Relaxed structures from a DFT study of the asymmetric 78.6° tilt grain boundary about [110], (0 0 1)/(-7 7 2) in CsCl-type NiAl

They can include metastable forms and reference structures, such as a clean host or a free molecule. Learned potentials proposed many of the starting structures, and made any amorphous part.

A form of the boundary (168 Al and 168 Ni atoms), relaxed in r2SCAN:
336
Lattice="4.05 0 -0.0008 0 20.3506 0.0081 0.0059 9.8346 48.5178" pbc="T T T"
Al 1.012 11.2 0.001
Al 3.037 13.243 0.005
Al 1.012 15.28 0.008
Al 3.037 17.31 0.006
Al 1.012 19.336 0.003
Ni 1.013 1.02 1.426
Ni 3.037 3.044 1.424
Ni 1.013 5.071 1.421
Ni 3.038 7.098 1.422
Ni 1.012 9.141 1.415
Ni 3.037 11.187 1.418
Ni 1.012 13.237 1.428
Ni 3.037 15.285 1.436
Ni 1.012 17.323 1.435
Ni 3.037 19.349 1.425
Al 3.037 9.128 2.845
Al 1.012 11.175 2.839
Al 3.037 13.232 2.84
Al 3.037 1.029 2.87
Al 1.013 3.047 2.865
Al 3.038 5.064 2.86
Al 1.013 7.095 2.853
Al 1.012 15.288 2.852
Al 3.037 17.336 2.866
Al 1.012 19.361 2.873
Ni 1.012 1.044 4.3
Ni 3.038 3.048 4.305
Ni 1.012 5.057 4.291
Ni 3.038 7.073 4.288
Ni 1.012 9.116 4.273
Ni 3.037 11.167 4.251
Ni 1.012 13.225 4.254
Ni 3.036 15.294 4.266
Ni 1.012 17.351 4.297
Ni 3.037 19.386 4.323
Al 3.037 13.222 5.646
Al 1.013 7.062 5.724
Al 3.037 9.106 5.684
Al 1.012 11.159 5.658
Al 1.011 15.295 5.663
Al 3.037 17.358 5.71
Al 1.012 3.052 5.777
Al 3.037 5.047 5.763
Al 1.012 19.401 5.758
Al 3.037 21.413 5.778
Ni 1.012 13.219 7.046
Ni 1.013 9.097 7.107
Ni 3.037 11.149 7.071
Ni 3.036 15.286 7.058
Ni 1.011 17.363 7.128
Ni 1.013 5.039 7.233
Ni 3.038 7.064 7.16
Ni 3.036 19.422 7.218
Ni 3.037 3.056 7.273
Ni 1.012 21.423 7.256
Al 3.036 13.197 8.42
Al 1.012 15.283 8.439
Al 3.037 9.118 8.522
Al 1.012 11.15 8.451
Al 3.037 17.355 8.513
Al 1.012 7.067 8.59
Al 3.037 5.079 8.703
Al 1.012 19.409 8.663
Al 3.037 21.421 8.736
Al 1.012 3.055 8.756
Ni 1.011 13.184 9.79
Ni 3.037 15.245 9.79
Ni 1.013 9.147 9.905
Ni 3.036 11.148 9.874
Ni 1.012 17.318 9.929
Ni 3.037 7.183 10.022
Ni 3.036 19.37 10.069
Ni 3.037 3.088 10.219
Ni 1.012 5.041 10.207
Ni 1.013 21.414 10.274
Al 3.036 13.286 11.184
Al 1.012 15.146 11.201
Al 3.037 17.182 11.239
Al 1.011 11.143 11.27
Al 1.012 7.204 11.357
Al 3.037 9.213 11.532
Al 3.037 5.15 11.622
Al 1.013 19.271 11.64
Al 3.038 21.426 11.655
Al 1.012 3.166 11.933
Ni 3.034 11.466 12.526
Ni 1.011 13.183 12.559
Ni 1.013 16.865 12.675
Ni 3.036 15.112 12.758
Ni 1.011 5.483 12.944
Ni 3.038 7.206 12.993
Ni 1.013 21.429 13.231
Al 1.013 8.42 13.673
Al 3.038 17.448 13.749
Ni 3.039 9.672 14.031
Ni 1.012 18.893 13.988
Al 1.012 11.294 14.086
Al 3.037 20.155 14.078
Al 3.039 22.741 14.3
Ni 3.038 12.98 14.399
Al 1.013 14.43 14.537
Ni 1.014 3.692 14.615
Al 3.039 5.195 14.586
Ni 1.014 6.503 15.209
Ni 3.038 15.573 15.266
Al 3.039 7.928 15.532
Al 1.013 16.998 15.462
Ni 1.013 9.512 15.835
Ni 3.038 18.447 15.853
Al 3.038 10.989 16.048
Al 1.013 19.812 16.08
Ni 1.013 12.403 16.324
Ni 3.038 21.119 16.383
Al 1.013 22.459 16.398
Ni 3.038 3.467 16.546
Al 3.038 13.719 16.735
Al 1.013 4.818 16.885
Ni 1.012 15.128 17.031
Ni 3.039 6.172 17.135
Al 3.038 16.559 17.433
Al 1.013 7.639 17.451
Ni 3.037 9.124 17.725
Ni 1.013 17.969 17.727
Al 1.013 10.532 18.052
Al 3.037 19.352 18.065
Ni 1.012 20.796 18.27
Ni 3.038 11.914 18.392
Al 3.037 22.163 18.515
Al 1.013 13.306 18.692
Ni 1.012 23.499 18.711
Al 3.037 4.507 18.931
Ni 3.037 14.7 19.011
Ni 1.012 5.876 19.182
Al 1.012 16.115 19.347
Al 3.037 7.282 19.43
Ni 1.013 8.674 19.722
Ni 3.036 17.522 19.687
Al 3.037 10.077 20.042
Al 1.011 18.946 19.976
Ni 3.036 20.373 20.242
Ni 1.011 11.484 20.361
Al 1.011 21.746 20.511
Al 3.037 12.891 20.679
Ni 3.035 23.125 20.768
Ni 1.012 14.292 20.992
Al 1.011 24.494 20.974
Ni 3.036 5.515 21.216
Al 3.036 15.699 21.313
Al 1.011 6.899 21.463
Ni 1.011 17.117 21.626
Ni 3.036 8.27 21.741
Al 3.036 18.54 21.928
Al 1.011 9.669 22.03
Ni 1.011 19.947 22.221
Ni 3.037 11.067 22.335
Al 3.036 21.333 22.5
Al 1.011 12.479 22.648
Ni 1.011 22.73 22.759
Ni 3.036 13.886 22.97
Al 3.036 24.105 23.007
Ni 1.011 5.127 23.24
Al 1.011 15.301 23.273
Al 3.036 6.501 23.49
Ni 3.036 16.719 23.585
Ni 1.011 7.874 23.754
Al 1.01 18.133 23.891
Al 3.035 9.271 24.026
Ni 3.035 19.54 24.205
Ni 1.011 10.664 24.309
Al 1.01 20.933 24.488
Al 3.035 12.072 24.623
Ni 3.035 22.331 24.76
Ni 1.01 13.485 24.929
Al 1.01 23.704 25.024
Al 3.035 14.904 25.241
Ni 3.035 25.078 25.274
Al 1.01 6.099 25.507
Ni 1.01 16.319 25.544
Ni 3.035 7.474 25.755
Al 3.035 17.725 25.866
Al 1.01 8.872 26.014
Ni 1.009 19.137 26.179
Ni 3.034 10.257 26.293
Al 3.034 20.536 26.484
Al 1.01 11.665 26.586
Ni 1.01 21.934 26.773
Ni 3.035 13.087 26.888
Al 3.035 23.305 27.05
Al 1.009 14.505 27.201
Ni 1.01 24.689 27.298
Al 3.035 5.71 27.54
Ni 3.033 15.912 27.522
Ni 1.01 7.079 27.746
Al 1.009 17.314 27.835
Al 3.035 8.459 28.003
Ni 3.035 18.72 28.152
Ni 1.01 9.832 28.272
Al 3.035 11.258 28.538
Al 1.009 20.127 28.471
Ni 1.01 12.682 28.827
Ni 3.033 21.53 28.792
Al 1.009 22.922 29.084
Al 3.034 14.09 29.167
Ni 3.034 24.329 29.332
Ni 1.008 15.505 29.503
Al 1.009 25.697 29.583
Ni 3.034 6.706 29.803
Al 3.033 16.899 29.822
Al 1.009 8.042 29.999
Ni 1.008 18.291 30.122
Ni 3.034 9.409 30.244
Al 1.008 10.852 30.449
Al 3.033 19.673 30.462
Ni 3.033 12.236 30.787
Ni 1.008 21.08 30.789
Al 1.008 13.645 31.081
Al 3.032 22.566 31.063
Ni 1.006 24.033 31.379
Ni 3.033 15.076 31.483
Al 3.032 25.386 31.629
Al 1.008 16.486 31.779
Ni 1.008 26.737 31.968
Al 3.032 7.745 32.116
Ni 1.008 9.086 32.131
Ni 3.033 17.802 32.19
Al 3.033 10.393 32.434
Al 1.008 19.215 32.466
Ni 1.007 11.758 32.661
Ni 3.033 20.693 32.679
Al 1.007 22.277 32.982
Al 3.033 13.207 33.052
Ni 1.008 14.632 33.248
Ni 3.031 23.701 33.305
Al 1.007 25.01 33.928
Ni 3.031 26.512 33.899
Al 3.033 15.775 33.977
Ni 1.008 17.225 34.115
Al 1.007 7.463 34.214
Al 1.009 10.05 34.436
Al 3.034 18.91 34.428
Ni 3.034 11.311 34.526
Ni 1.007 20.532 34.483
Al 1.008 12.757 34.765
Al 3.032 21.784 34.841
Ni 3.033 8.775 35.283
Ni 1.008 22.999 35.521
Ni 3.034 24.722 35.57
Ni 3.033 13.339 35.839
Ni 1.01 15.092 35.756
Ni 3.035 17.021 35.955
Ni 1.011 18.738 35.988
Al 3.034 27.039 36.581
Al 1.008 8.779 36.859
Al 3.033 10.933 36.874
Al 1.009 25.055 36.892
Al 1.009 20.992 36.981
Al 3.035 19.062 37.244
Al 3.034 23.001 37.157
Al 1.008 13.023 37.275
Al 3.034 15.059 37.313
Al 1.01 16.918 37.33
Ni 3.033 8.79 38.239
Ni 3.034 25.164 38.307
Ni 1.009 27.116 38.295
Ni 1.009 10.835 38.445
Ni 1.009 23.022 38.492
Ni 3.034 12.886 38.585
Ni 1.01 19.056 38.64
Ni 3.033 21.057 38.609
Ni 1.009 14.959 38.724
Ni 3.035 17.02 38.724
Al 1.009 8.784 39.778
Al 1.009 25.126 39.811
Al 3.034 27.15 39.758
Al 3.034 10.796 39.851
Al 3.033 23.138 39.924
Al 1.009 12.85 40.001
Al 1.008 21.086 39.992
Al 3.034 14.922 40.075
Al 1.009 17.007 40.094
Al 3.034 19.054 40.063
Ni 1.009 27.148 41.241
Ni 3.034 8.782 41.258
Ni 1.009 10.782 41.296
Ni 3.033 25.165 41.281
Ni 3.034 12.842 41.386
Ni 1.009 19.055 41.443
Ni 3.033 21.107 41.406
Ni 1.008 23.14 41.354
Ni 1.009 14.918 41.456
Ni 3.034 16.985 41.468
Al 1.009 8.792 42.736
Al 3.034 27.153 42.737
Al 3.034 10.803 42.756
Al 1.009 12.847 42.804
Al 1.008 21.099 42.829
Al 3.033 23.143 42.79
Al 1.008 25.158 42.751
Al 3.034 14.91 42.851
Al 1.009 16.982 42.868
Al 3.034 19.045 42.856
Ni 1.009 10.818 44.191
Ni 3.034 12.853 44.217
Ni 1.009 14.911 44.248
Ni 3.034 21.089 44.24
Ni 1.008 23.132 44.226
Ni 3.033 25.148 44.223
Ni 1.008 27.156 44.208
Ni 3.034 29.16 44.214
Ni 3.034 16.979 44.26
Ni 1.009 19.037 44.263
Al 3.034 10.843 45.641
Al 1.009 12.868 45.647
Al 3.033 27.157 45.649
Al 1.008 29.176 45.644
Al 3.034 14.916 45.662
Al 1.009 16.972 45.674
Al 3.033 19.029 45.675
Al 1.008 21.076 45.669
Al 3.033 23.109 45.661
Al 1.008 25.14 45.654
Ni 1.009 10.855 47.089
Ni 3.034 12.882 47.079
Ni 1.008 14.919 47.078
Ni 3.034 16.968 47.086
Ni 1.008 19.017 47.096
Ni 3.033 21.064 47.099
Ni 1.008 23.106 47.092
Ni 3.033 25.134 47.093
Ni 1.008 27.16 47.09
Ni 3.033 29.184 47.088
Al 3.033 10.868 48.511
Al 1.008 12.895 48.508
Al 3.033 14.925 48.506
Al 1.009 16.962 48.509
Al 3.033 19.004 48.513

A form of the boundary (170 Al and 170 Ni atoms), relaxed in r2SCAN:
340
Lattice="4.05 0 -0.0002 0 20.3506 0.0006 0.0103 -0.1947 49.0817" pbc="T T T"
Al 3.038 1.016 0
Al 1.013 3.057 0
Al 3.038 5.094 0
Al 1.013 7.132 0.001
Al 3.038 9.164 0.001
Al 1.01 11.188 -0.001
Al 3.035 13.22 -0.001
Al 1.01 15.258 0
Al 3.035 17.295 0.001
Al 1.01 19.336 0
Ni 1.013 1.013 1.427
Ni 3.038 3.051 1.42
Ni 1.013 5.095 1.418
Ni 3.038 7.136 1.424
Ni 1.013 9.169 1.437
Ni 3.038 11.198 1.432
Ni 1.012 13.223 1.418
Ni 3.037 15.254 1.424
Ni 1.012 17.29 1.422
Ni 3.037 19.323 1.425
Al 3.038 1.005 2.844
Al 1.013 3.051 2.842
Al 3.038 5.092 2.844
Al 1.013 19.318 2.849
Al 1.013 7.133 2.855
Al 3.038 9.177 2.868
Al 1.013 11.206 2.873
Al 3.038 13.23 2.868
Al 1.012 15.256 2.86
Al 3.037 17.284 2.855
Ni 1.013 0.995 4.266
Ni 3.037 3.041 4.259
Ni 1.013 5.09 4.271
Ni 3.038 7.132 4.271
Ni 1.013 9.172 4.3
Ni 3.038 11.221 4.324
Ni 1.013 13.248 4.303
Ni 3.037 15.264 4.298
Ni 1.012 17.283 4.276
Ni 3.038 19.308 4.273
Al 3.038 0.987 5.684
Al 1.013 3.033 5.67
Al 3.038 5.082 5.676
Al 1.013 7.126 5.703
Al 3.038 9.167 5.715
Al 1.013 11.224 5.738
Al 3.037 17.288 5.735
Al 1.013 19.302 5.709
Al 3.038 13.264 5.751
Al 1.012 15.28 5.752
Ni 1.013 0.989 7.096
Ni 3.038 3.024 7.07
Ni 1.014 5.061 7.103
Ni 3.039 7.087 7.14
Ni 1.013 9.172 7.143
Ni 3.038 19.316 7.148
Ni 3.038 11.243 7.168
Ni 1.013 13.278 7.204
Ni 3.037 15.29 7.219
Ni 1.012 17.297 7.198
Al 3.038 1.017 8.536
Al 1.013 3.01 8.501
Al 3.038 5.01 8.507
Al 1.013 7.092 8.535
Al 3.039 9.145 8.498
Al 1.013 11.257 8.59
Al 3.038 13.288 8.646
Al 3.037 17.32 8.63
Al 1.012 19.332 8.577
Al 1.013 15.299 8.68
Ni 1.013 1.039 9.928
Ni 1.013 4.97 9.924
Ni 3.038 6.907 9.946
Ni 1.016 9.214 9.878
Ni 3.04 3.059 9.979
Ni 3.039 11.237 9.967
Ni 3.036 19.366 10.01
Ni 1.012 13.281 10.14
Ni 3.038 15.335 10.098
Ni 1.013 17.342 10.107
Al 3.04 9.039 11.125
Al 1.014 6.911 11.3
Al 3.038 1.044 11.422
Al 1.014 2.973 11.383
Al 1.011 19.526 11.43
Al 1.014 11.183 11.512
Al 3.038 13.34 11.513
Al 3.037 17.364 11.529
Al 3.038 4.947 11.636
Al 1.012 15.421 11.752
Ni 3.039 7.156 12.64
Ni 1.015 8.835 12.574
Ni 1.011 17.725 12.804
Ni 3.035 19.464 12.837
Ni 1.012 1.064 13.024
Ni 3.039 2.829 12.957
Ni 1.014 13.419 13.1
Al 3.04 9.556 13.571
Ni 1.015 10.935 13.837
Al 1.014 3.647 13.916
Al 3.039 12.218 13.932
Al 1.015 6.528 14.146
Al 3.039 14.803 14.085
Ni 3.04 5.098 14.211
Ni 1.014 16.022 14.392
Al 3.038 17.666 14.433
Ni 1.015 19.345 14.702
Al 3.04 0.496 14.789
Ni 3.04 7.636 15.031
Al 1.015 9.063 15.268
Ni 1.015 1.71 15.51
Al 3.04 3.138 15.699
Ni 3.04 10.553 15.674
Al 1.016 11.966 15.868
Ni 1.015 4.566 16.103
Ni 3.04 13.274 16.182
Al 1.015 14.618 16.227
Ni 3.04 16.012 16.301
Al 3.041 5.856 16.523
Al 1.015 17.462 16.463
Ni 3.041 18.87 16.665
Ni 1.015 7.226 16.802
Al 1.016 20.21 17.057
Al 3.041 8.669 17.192
Ni 3.042 1.27 17.328
Ni 1.016 10.113 17.494
Al 1.017 2.671 17.732
Al 3.041 11.516 17.841
Ni 1.016 12.973 18.049
Ni 3.042 4.03 18.088
Al 3.042 14.385 18.276
Al 1.017 5.428 18.449
Ni 1.017 15.778 18.403
Al 3.042 17.133 18.568
Ni 3.042 6.843 18.78
Ni 1.017 18.465 18.863
Al 1.017 8.249 19.087
Al 3.042 19.841 19.089
Ni 1.017 0.841 19.391
Ni 3.041 9.662 19.419
Al 3.042 2.217 19.726
Al 1.016 11.12 19.722
Ni 3.041 12.582 19.979
Ni 1.017 3.595 20.068
Al 1.016 13.984 20.24
Al 3.042 5.004 20.391
Ni 3.04 15.388 20.485
Ni 1.017 6.417 20.716
Al 1.015 16.739 20.681
Ni 3.04 18.103 20.918
Al 3.041 7.835 21.039
Al 1.016 19.463 21.176
Ni 1.016 9.263 21.34
Ni 3.041 0.454 21.463
Al 3.041 10.714 21.635
Al 1.016 1.825 21.754
Ni 1.016 12.151 21.929
Ni 3.041 3.195 22.048
Al 3.041 13.562 22.207
Al 1.016 4.597 22.358
Ni 1.015 14.978 22.477
Ni 3.041 5.997 22.668
Al 3.041 16.354 22.732
Al 1.016 7.424 22.971
Ni 1.016 17.729 22.971
Al 3.041 19.081 23.244
Ni 3.041 8.859 23.273
Ni 1.016 0.084 23.517
Al 1.016 10.292 23.567
Al 3.041 1.451 23.79
Ni 3.041 11.719 23.878
Ni 1.016 2.81 24.058
Al 1.016 13.147 24.164
Al 3.041 4.195 24.346
Ni 3.041 14.568 24.455
Ni 1.017 5.59 24.627
Al 1.017 15.962 24.735
Al 3.042 7.011 24.918
Ni 3.042 17.347 25.024
Ni 1.017 8.439 25.203
Al 1.017 18.706 25.292
Al 3.042 9.865 25.515
Ni 3.042 20.073 25.565
Al 1.017 1.076 25.838
Ni 1.017 11.298 25.809
Ni 3.042 2.429 26.111
Al 3.042 12.734 26.111
Al 1.017 3.803 26.35
Ni 1.017 14.16 26.414
Ni 3.043 5.18 26.605
Al 3.042 15.56 26.724
Al 1.017 6.596 26.874
Ni 1.017 16.963 27.034
Ni 3.042 8.007 27.153
Al 3.042 18.332 27.328
Al 1.017 9.443 27.447
Ni 1.018 19.703 27.619
Ni 3.043 10.894 27.742
Al 3.043 0.695 27.906
Al 1.017 12.322 28.043
Ni 1.018 2.054 28.164
Al 3.043 3.418 28.401
Ni 3.041 13.74 28.365
Ni 1.018 4.77 28.597
Al 1.016 15.153 28.691
Al 3.043 6.173 28.842
Ni 3.041 16.562 29.014
Ni 1.017 7.575 29.103
Al 3.042 9.038 29.36
Al 1.016 17.94 29.356
Ni 1.017 10.496 29.663
Ni 3.041 19.316 29.691
Al 1.016 0.316 29.993
Al 3.041 11.908 29.995
Ni 3.041 1.692 30.218
Ni 1.016 13.315 30.302
Al 1.016 3.025 30.513
Al 3.041 14.729 30.633
Ni 3.041 4.379 30.679
Al 1.016 5.773 30.805
Ni 3.042 7.184 31.033
Ni 1.016 16.127 30.994
Al 1.017 8.641 31.241
Al 3.041 17.486 31.35
Ni 3.042 10.045 31.588
Ni 1.017 18.887 31.753
Al 1.017 11.488 31.89
Al 3.042 -0.052 32.025
Ni 3.043 12.932 32.28
Ni 1.017 1.287 32.417
Al 3.043 2.695 32.619
Al 1.017 14.302 32.559
Ni 1.018 4.146 32.78
Al 3.043 5.54 32.855
Ni 1.018 6.883 32.9
Ni 3.043 15.592 32.979
Al 3.043 8.192 33.214
Ni 1.018 9.604 33.408
Al 1.018 17.019 33.383
Ni 3.043 18.448 33.572
Al 3.043 11.094 33.814
Ni 1.018 12.522 34.05
Al 1.018 19.661 34.293
Ni 3.043 0.813 34.38
Al 1.02 2.492 34.649
Ni 3.044 4.136 34.689
Al 3.043 13.629 34.935
Ni 1.018 15.06 34.871
Al 1.019 5.354 34.997
Al 1.019 7.939 35.15
Ni 3.044 9.222 35.245
Al 3.044 16.51 35.166
Al 1.018 10.602 35.511
Ni 3.044 6.739 35.982
Ni 1.019 17.329 36.124
Ni 3.047 19.093 36.058
Ni 1.023 0.693 36.245
Ni 3.047 2.432 36.278
Ni 1.02 13.002 36.441
Ni 3.043 11.322 36.507
Al 3.046 4.737 37.33
Al 1.02 15.21 37.445
Al 1.021 2.794 37.552
Al 1.02 6.818 37.569
Al 3.044 8.974 37.57
Al 3.047 0.631 37.652
Al 3.044 17.184 37.699
Al 1.021 19.114 37.659
Al 3.045 13.246 37.781
Al 1.018 11.119 37.957
Ni 3.046 6.877 38.941
Ni 3.045 2.815 38.975
Ni 1.02 4.822 38.984
Ni 1.022 0.792 39.072
Ni 1.019 8.921 39.114
Ni 1.02 13.25 39.136
Ni 1.019 17.098 39.103
Ni 3.042 10.943 39.203
Ni 3.045 15.187 39.158
Ni 3.045 19.118 39.154
Al 3.045 4.859 40.402
Al 1.021 6.87 40.436
Al 3.046 0.826 40.504
Al 1.021 2.837 40.452
Al 3.045 8.9 40.491
Al 3.045 13.065 40.547
Al 1.02 19.14 40.546
Al 1.019 11.013 40.584
Al 1.02 15.147 40.575
Al 3.045 17.147 40.581
Ni 1.02 0.841 41.934
Ni 3.046 2.861 41.884
Ni 1.021 4.868 41.863
Ni 3.045 6.879 41.878
Ni 1.02 8.914 41.914
Ni 3.045 10.986 41.939
Ni 1.019 13.07 41.942
Ni 3.044 15.096 41.979
Ni 1.02 17.134 42.012
Ni 3.045 19.168 41.986
Al 1.021 2.869 43.347
Al 3.046 4.878 43.33
Al 1.02 6.894 43.331
Al 3.045 8.933 43.344
Al 3.045 0.855 43.373
Al 1.02 10.99 43.366
Al 3.045 13.031 43.379
Al 1.02 15.075 43.406
Al 3.045 17.124 43.412
Al 1.02 19.17 43.398
Ni 1.02 0.85 44.809
Ni 3.046 2.874 44.806
Ni 1.021 4.893 44.784
Ni 3.045 6.909 44.779
Ni 1.02 8.936 44.758
Ni 3.045 10.986 44.782
Ni 1.02 13.026 44.811
Ni 3.045 15.067 44.811
Ni 1.021 17.117 44.823
Ni 3.045 19.162 44.816
Al 3.045 0.839 46.233
Al 1.021 2.874 46.227
Al 3.046 4.902 46.221
Al 1.02 6.927 46.214
Al 3.045 8.951 46.208
Al 1.02 10.981 46.214
Al 3.045 13.024 46.227
Al 1.02 15.065 46.237
Al 3.045 17.106 46.24
Al 1.02 19.152 46.237
Ni 3.045 10.988 47.645
Ni 1.021 0.834 47.657
Ni 3.046 2.867 47.66
Ni 1.021 4.904 47.658
Ni 3.046 6.934 47.664
Ni 1.02 8.96 47.65
Ni 1.02 13.022 47.658
Ni 3.045 15.063 47.663
Ni 1.02 17.106 47.662
Ni 3.045 19.144 47.655
